Relaxed structures from a DFT study of CH4 adsorbed on Rh(111) precovered with 4.0 CH per nm²

They can include metastable forms and reference structures, such as a clean host or a free molecule. Learned potentials proposed many of the starting structures, and made any amorphous part.

A slab (C5H8Rh64), relaxed in rev-vdW-DF2 with the first 32 atoms held:
77
Lattice="10.7803 0 0 -5.3901 9.336 0 0 0 25" pbc="T T F"
Rh 0 1.556 6
Rh 2.695 1.556 6
Rh 5.39 1.556 6
Rh 8.085 1.556 6
Rh -1.347 3.89 6
Rh 1.347 3.89 6
Rh 4.043 3.89 6
Rh 6.738 3.89 6
Rh -2.695 6.224 6
Rh 0 6.224 6
Rh 2.695 6.224 6
Rh 5.39 6.224 6
Rh -4.043 8.558 6
Rh -1.348 8.558 6
Rh 1.348 8.558 6
Rh 4.043 8.558 6
Rh 1.347 0.778 8.2
Rh 4.043 0.778 8.2
Rh 6.738 0.778 8.2
Rh 9.433 0.778 8.2
Rh 0 3.112 8.2
Rh 2.695 3.112 8.2
Rh 5.39 3.112 8.2
Rh 8.085 3.112 8.2
Rh -1.347 5.446 8.2
Rh 1.347 5.446 8.2
Rh 4.043 5.446 8.2
Rh 6.738 5.446 8.2
Rh -2.695 7.78 8.2
Rh 0 7.78 8.2
Rh 2.695 7.78 8.2
Rh 5.39 7.78 8.2
Rh 1.344 2.336 10.352
Rh 6.734 2.336 10.352
Rh -1.351 2.354 10.375
Rh 4.039 2.353 10.376
Rh 0.005 4.665 10.365
Rh 2.693 4.662 10.363
Rh 5.395 4.664 10.364
Rh 8.084 4.662 10.363
Rh -1.351 7.021 10.376
Rh 1.344 7.004 10.353
Rh 4.039 7.021 10.375
Rh 6.734 7.004 10.352
Rh -5.385 9.333 10.364
Rh -2.696 9.33 10.362
Rh 0.005 9.333 10.364
Rh 2.694 9.33 10.363
Rh -1.355 3.936 12.533
Rh 4.035 3.935 12.533
Rh -1.355 8.603 12.533
Rh 4.035 8.603 12.535
Rh -0.036 1.535 12.619
Rh 2.718 1.529 12.622
Rh 5.354 1.533 12.623
Rh 8.108 1.53 12.619
Rh 1.342 3.901 12.617
Rh 6.732 3.901 12.617
Rh -2.672 6.197 12.623
Rh -0.037 6.201 12.622
Rh 2.718 6.197 12.62
Rh 5.354 6.201 12.62
Rh -4.047 8.569 12.614
Rh 1.342 8.569 12.615
C 1.343 2.325 13.788
C 6.734 2.325 13.787
C 1.343 6.993 13.786
C 6.731 6.995 13.787
H 1.341 2.328 14.891
H 6.735 2.327 14.891
H 1.342 6.998 14.89
H 6.726 7.002 14.89
H 4.367 9.202 15.339
H 3.983 7.514 15.8
C 3.983 8.556 16.143
H 2.958 8.862 16.389
H 4.622 8.655 17.03

A slab (C5H8Rh64), relaxed in rev-vdW-DF2 with the first 32 atoms held:
77
Lattice="10.7803 0 0 -5.3901 9.336 0 0 0 25" pbc="T T F"
Rh 0 1.556 6
Rh 2.695 1.556 6
Rh 5.39 1.556 6
Rh 8.085 1.556 6
Rh -1.347 3.89 6
Rh 1.347 3.89 6
Rh 4.043 3.89 6
Rh 6.738 3.89 6
Rh -2.695 6.224 6
Rh 0 6.224 6
Rh 2.695 6.224 6
Rh 5.39 6.224 6
Rh -4.043 8.558 6
Rh -1.348 8.558 6
Rh 1.348 8.558 6
Rh 4.043 8.558 6
Rh 1.347 0.778 8.2
Rh 4.043 0.778 8.2
Rh 6.738 0.778 8.2
Rh 9.433 0.778 8.2
Rh 0 3.112 8.2
Rh 2.695 3.112 8.2
Rh 5.39 3.112 8.2
Rh 8.085 3.112 8.2
Rh -1.347 5.446 8.2
Rh 1.347 5.446 8.2
Rh 4.043 5.446 8.2
Rh 6.738 5.446 8.2
Rh -2.695 7.78 8.2
Rh 0 7.78 8.2
Rh 2.695 7.78 8.2
Rh 5.39 7.78 8.2
Rh 1.344 2.336 10.352
Rh 6.734 2.336 10.353
Rh -1.351 2.353 10.375
Rh 4.039 2.353 10.376
Rh 0.005 4.665 10.365
Rh 2.693 4.662 10.363
Rh 5.395 4.664 10.364
Rh 8.084 4.662 10.363
Rh -1.351 7.021 10.376
Rh 1.344 7.004 10.353
Rh 4.039 7.021 10.375
Rh 6.734 7.004 10.352
Rh -5.385 9.333 10.365
Rh -2.696 9.33 10.362
Rh 0.005 9.333 10.364
Rh 2.694 9.33 10.363
Rh -1.355 3.935 12.533
Rh 4.035 3.935 12.533
Rh -1.355 8.603 12.533
Rh 4.035 8.603 12.535
Rh -0.036 1.535 12.62
Rh 2.718 1.529 12.622
Rh 5.354 1.533 12.623
Rh 8.108 1.53 12.62
Rh 1.342 3.901 12.617
Rh 6.732 3.901 12.617
Rh -2.672 6.197 12.623
Rh -0.037 6.201 12.622
Rh 2.718 6.196 12.62
Rh 5.354 6.201 12.62
Rh -4.047 8.569 12.614
Rh 1.342 8.569 12.615
C 1.343 2.325 13.788
C 6.734 2.325 13.787
C 1.343 6.993 13.786
C 6.731 6.995 13.787
H 1.341 2.328 14.892
H 6.735 2.327 14.891
H 1.342 6.997 14.889
H 6.726 7.002 14.89
H 4.399 9.128 15.358
H 3.984 7.444 15.804
C 4.006 8.482 16.157
H 2.988 8.806 16.411
H 4.65 8.56 17.043

A slab (C5H8Rh64), relaxed in rev-vdW-DF2 with the first 32 atoms held:
77
Lattice="10.7803 0 0 -5.3901 9.336 0 0 0 25" pbc="T T F"
Rh 0 1.556 6
Rh 2.695 1.556 6
Rh 5.39 1.556 6
Rh 8.085 1.556 6
Rh -1.347 3.89 6
Rh 1.347 3.89 6
Rh 4.043 3.89 6
Rh 6.738 3.89 6
Rh -2.695 6.224 6
Rh 0 6.224 6
Rh 2.695 6.224 6
Rh 5.39 6.224 6
Rh -4.043 8.558 6
Rh -1.348 8.558 6
Rh 1.348 8.558 6
Rh 4.043 8.558 6
Rh 1.347 0.778 8.2
Rh 4.043 0.778 8.2
Rh 6.738 0.778 8.2
Rh 9.433 0.778 8.2
Rh 0 3.112 8.2
Rh 2.695 3.112 8.2
Rh 5.39 3.112 8.2
Rh 8.085 3.112 8.2
Rh -1.347 5.446 8.2
Rh 1.347 5.446 8.2
Rh 4.043 5.446 8.2
Rh 6.738 5.446 8.2
Rh -2.695 7.78 8.2
Rh 0 7.78 8.2
Rh 2.695 7.78 8.2
Rh 5.39 7.78 8.2
Rh -1.351 2.349 10.367
Rh 1.341 2.337 10.356
Rh 4.04 2.349 10.367
Rh 6.731 2.338 10.357
Rh -2.68 4.659 10.371
Rh -0.015 4.663 10.366
Rh 2.71 4.659 10.37
Rh 5.376 4.663 10.367
Rh -4.046 7.017 10.367
Rh -1.355 7.006 10.356
Rh 1.344 7.017 10.366
Rh 4.036 7.006 10.356
Rh -5.375 9.327 10.371
Rh -2.709 9.331 10.367
Rh 0.015 9.328 10.371
Rh 2.681 9.331 10.367
Rh -1.358 3.896 12.514
Rh 4.032 3.896 12.514
Rh -4.053 8.564 12.514
Rh 1.337 8.564 12.514
Rh -0.041 1.543 12.623
Rh 2.717 1.544 12.622
Rh 5.349 1.542 12.622
Rh 8.107 1.544 12.621
Rh 1.339 3.932 12.619
Rh 6.729 3.932 12.622
Rh -2.736 6.21 12.622
Rh 0.021 6.212 12.618
Rh 2.655 6.211 12.619
Rh 5.412 6.211 12.622
Rh -1.356 8.6 12.623
Rh 4.034 8.6 12.623
C 1.338 2.34 13.79
C 6.728 2.34 13.791
C -1.357 7.007 13.79
C 4.033 7.008 13.79
H 1.334 2.345 14.893
H 6.724 2.342 14.894
H -1.357 7.007 14.893
H 4.026 7.008 14.893
H 2.242 4.919 15.941
H 0.456 4.918 16.025
H 1.349 6.466 15.995
C 1.366 5.431 16.36
H 1.418 5.422 17.456

A slab (C5H8Rh64), relaxed in rev-vdW-DF2 with the first 32 atoms held:
77
Lattice="10.7803 0 0 -5.3901 9.336 0 0 0 25" pbc="T T F"
Rh 0 1.556 6
Rh 2.695 1.556 6
Rh 5.39 1.556 6
Rh 8.085 1.556 6
Rh -1.347 3.89 6
Rh 1.347 3.89 6
Rh 4.043 3.89 6
Rh 6.738 3.89 6
Rh -2.695 6.224 6
Rh 0 6.224 6
Rh 2.695 6.224 6
Rh 5.39 6.224 6
Rh -4.043 8.558 6
Rh -1.348 8.558 6
Rh 1.348 8.558 6
Rh 4.043 8.558 6
Rh 1.347 0.778 8.2
Rh 4.043 0.778 8.2
Rh 6.738 0.778 8.2
Rh 9.433 0.778 8.2
Rh 0 3.112 8.2
Rh 2.695 3.112 8.2
Rh 5.39 3.112 8.2
Rh 8.085 3.112 8.2
Rh -1.347 5.446 8.2
Rh 1.347 5.446 8.2
Rh 4.043 5.446 8.2
Rh 6.738 5.446 8.2
Rh -2.695 7.78 8.2
Rh 0 7.78 8.2
Rh 2.695 7.78 8.2
Rh 5.39 7.78 8.2
Rh 9.423 2.339 10.348
Rh 2.689 4.678 10.347
Rh 1.34 2.346 10.364
Rh 4.045 2.34 10.372
Rh 6.736 2.348 10.374
Rh -2.68 4.664 10.36
Rh -0.007 4.666 10.371
Rh 5.386 4.667 10.37
Rh -4.045 7.013 10.373
Rh -1.352 6.999 10.357
Rh 1.344 7.016 10.378
Rh 4.042 6.999 10.354
Rh -2.699 9.332 10.358
Rh 0.01 9.319 10.353
Rh 2.698 9.33 10.365
Rh 5.381 9.33 10.363
Rh 2.653 1.543 12.542
Rh 1.389 3.914 12.537
Rh -4.046 8.591 12.524
Rh 1.329 8.616 12.527
Rh 0.041 1.534 12.612
Rh 5.395 1.549 12.648
Rh 8.07 1.522 12.627
Rh -1.358 3.899 12.61
Rh 4.018 3.862 12.646
Rh 6.704 3.913 12.642
Rh -2.744 6.195 12.617
Rh 0.026 6.198 12.617
Rh 2.66 6.199 12.617
Rh 5.406 6.234 12.622
Rh -1.359 8.622 12.606
Rh 4.029 8.572 12.616
C -1.333 2.314 13.778
C -1.351 7.022 13.755
C 4.027 7.003 13.793
C 5.362 3.11 13.86
H -1.33 2.311 14.882
H -1.36 7.035 14.859
H 4.026 7.011 14.896
H 5.358 3.116 14.962
H 2.412 1.825 15.44
H 1.943 0.16 15.894
H 3.672 0.624 15.857
C 2.657 0.971 16.087
H 2.596 1.278 17.139
